Relaxed structures: I4/mcm Fe2B(101) on Fm-3m Cu(100)

3 cells of Fe2B(101) on 8 of Cu(100), with [010] along [011]; the film is strained by +1.8% and −0.7% in the plane and −0.7% along its normal. The learned potential PET-MAD placed the film on the substrate, for up to three pairs of terminations. DFT then relaxed up to 6 Å on each side of the interface, with the rest of the substrate held and the rest of the film rigid, and the same atoms of each slab alone.

The interface (21 B, 56 Cu and 42 Fe atoms), relaxed in r2SCAN+rVV10:
119
Lattice="-5.0479 0 0 -2.5239 -10.0957 0 0 0 35.84" pbc="T T F"
Cu -5.048 -7.573 6.685
Cu -2.524 -7.573 6.685
Cu -5.048 -5.049 6.685
Cu -2.524 -5.049 6.685
Cu -5.048 -2.525 6.685
Cu -2.524 -2.525 6.685
Cu -2.524 -0.001 6.685
Cu 0 -0.001 6.685
Cu -6.311 -8.835 8.403
Cu -3.787 -8.835 8.403
Cu -6.311 -6.311 8.403
Cu -3.787 -6.311 8.403
Cu -3.787 -3.787 8.403
Cu -1.263 -3.787 8.403
Cu -3.787 -1.263 8.403
Cu -1.263 -1.263 8.403
Cu -5.047 -7.571 10.18
Cu -2.523 -7.571 10.18
Cu -5.047 -5.047 10.18
Cu -2.523 -5.047 10.18
Cu -5.047 -2.523 10.18
Cu -2.523 -2.523 10.18
Cu -2.523 0.001 10.18
Cu 0.001 0.001 10.18
Cu -6.31 -8.834 11.934
Cu -3.786 -8.834 11.934
Cu -6.31 -6.31 11.934
Cu -3.786 -6.31 11.934
Cu -3.786 -3.786 11.934
Cu -1.262 -3.786 11.934
Cu -3.786 -1.262 11.934
Cu -1.262 -1.262 11.934
Cu -7.551 -10.059 13.68
Cu -5.034 -10.056 13.671
Cu -5.062 -7.52 13.736
Cu -2.531 -7.525 13.745
Cu -5.031 -2.559 13.691
Cu -2.513 -2.559 13.684
Cu -5.078 -5.069 13.773
Cu -2.546 -5.075 13.754
Cu -1.228 -1.264 15.347
Cu -3.783 -8.788 15.434
Cu -3.734 -1.24 15.368
Cu -6.28 -8.776 15.491
Cu -3.773 -3.808 15.496
Cu -1.284 -3.787 15.533
Cu -6.411 -6.29 15.676
Cu -3.882 -6.315 15.692
Cu -4.9 -10.064 17.139
Cu -4.966 -2.463 17.129
Cu -5.01 -0.073 17.081
Cu -2.505 -2.331 17.202
Cu -2.649 -7.738 17.332
Cu -5.116 -4.969 17.378
Cu -2.609 -4.803 17.503
Cu -5.283 -7.669 17.642
Fe -6.27 -9.845 19.041
Fe -3.706 -6.416 19.038
Fe -1.208 -3.2 19.03
B -2.102 -1.149 19.233
Fe -3.738 -9.179 19.313
B -2.071 -7.857 19.347
Fe -6.273 -5.843 19.422
B -4.608 -4.514 19.374
Fe -3.759 -2.468 19.393
Fe -5.383 -7.822 20.525
Fe -2.875 -4.443 20.546
Fe -0.374 -1.073 20.494
B -7.151 -9.107 20.788
B -4.615 -5.753 20.817
B -2.088 -2.373 20.762
Fe -2.939 -7.14 21.136
Fe -2.926 -0.412 21.117
Fe -5.461 -3.773 21.151
Fe -3.74 -9.214 22.149
Fe -3.735 -2.475 22.143
Fe -6.267 -5.852 22.163
B -4.603 -7.241 22.481
B -2.082 -3.879 22.492
B -4.603 -0.504 22.462
Fe -6.294 -8.562 22.7
Fe -3.771 -5.195 22.715
Fe -1.246 -1.829 22.692
Fe -2.898 -7.214 23.792
Fe -5.422 -3.842 23.793
Fe -2.899 -0.481 23.787
B -4.594 -8.565 24.057
B -2.07 -5.2 24.057
B -4.594 -1.835 24.057
Fe -2.913 -9.918 24.325
Fe -5.437 -6.553 24.325
Fe -2.913 -3.187 24.325
Fe -6.275 -8.589 25.403
Fe -3.751 -5.224 25.403
Fe -1.227 -1.858 25.403
B -4.594 -9.941 25.671
B -2.07 -6.576 25.671
B -4.594 -3.211 25.671
Fe -3.751 -7.929 25.938
Fe -1.227 -4.563 25.938
Fe -3.751 -1.198 25.938
Fe -2.913 -9.965 27.017
Fe -5.437 -6.6 27.017
Fe -2.913 -3.234 27.017
B -2.07 -7.952 27.284
B -4.594 -4.587 27.284
B -2.07 -1.222 27.284
Fe -5.437 -9.305 27.552
Fe -2.913 -5.939 27.552
Fe -5.437 -2.574 27.552
Fe -3.751 -7.976 28.63
Fe -1.227 -4.61 28.63
Fe -3.751 -1.245 28.63
B -7.118 -9.328 28.898
B -4.594 -5.963 28.898
B -2.07 -2.598 28.898
Fe -6.275 -7.315 29.166
Fe -3.751 -3.95 29.166
Fe -1.227 -0.585 29.166

The strained slab of I4/mcm Fe2B(101) alone (21 B and 42 Fe atoms), relaxed in r2SCAN+rVV10:
63
Lattice="-5.0479 0 0 -2.5239 -10.0957 0 0 0 24" pbc="T T F"
Fe -6.213 -9.868 6.925
Fe -3.689 -6.503 6.925
Fe -1.165 -3.138 6.925
B -2.052 -7.896 7.282
B -4.576 -4.53 7.282
B -2.052 -1.165 7.282
Fe -3.714 -9.175 7.358
Fe -6.238 -5.81 7.358
Fe -3.713 -2.445 7.358
Fe -5.374 -7.807 8.451
Fe -2.85 -4.442 8.451
Fe -0.326 -1.077 8.451
B -7.111 -9.118 8.733
B -4.587 -5.753 8.733
B -2.063 -2.388 8.733
Fe -2.917 -7.13 9.063
Fe -5.441 -3.765 9.063
Fe -2.917 -0.4 9.063
Fe -3.729 -9.207 10.105
Fe -6.253 -5.842 10.105
Fe -3.729 -2.476 10.105
B -4.59 -7.226 10.406
B -2.066 -3.86 10.406
B -4.59 -0.495 10.406
Fe -6.272 -8.551 10.641
Fe -3.748 -5.186 10.641
Fe -1.224 -1.821 10.641
Fe -2.888 -7.211 11.732
Fe -5.412 -3.846 11.732
Fe -2.888 -0.481 11.732
B -4.578 -8.566 12
B -2.054 -5.201 12
B -4.578 -1.835 12
Fe -2.897 -9.918 12.268
Fe -5.421 -6.553 12.268
Fe -2.897 -3.188 12.268
Fe -6.259 -8.589 13.346
Fe -3.735 -5.224 13.346
Fe -1.211 -1.859 13.346
B -4.578 -9.942 13.614
B -2.054 -6.577 13.614
B -4.578 -3.211 13.614
Fe -3.735 -7.929 13.882
Fe -1.211 -4.564 13.882
Fe -3.735 -1.199 13.882
Fe -2.897 -9.966 14.96
Fe -5.421 -6.6 14.96
Fe -2.897 -3.235 14.96
B -2.054 -7.953 15.228
B -4.578 -4.588 15.228
B -2.054 -1.222 15.228
Fe -5.421 -9.305 15.495
Fe -2.897 -5.94 15.495
Fe -5.421 -2.575 15.495
Fe -3.735 -7.976 16.574
Fe -1.211 -4.611 16.574
Fe -3.735 -1.246 16.574
B -7.102 -9.329 16.841
B -4.578 -5.963 16.841
B -2.054 -2.598 16.841
Fe -6.259 -7.316 17.109
Fe -3.735 -3.951 17.109
Fe -1.211 -0.586 17.109
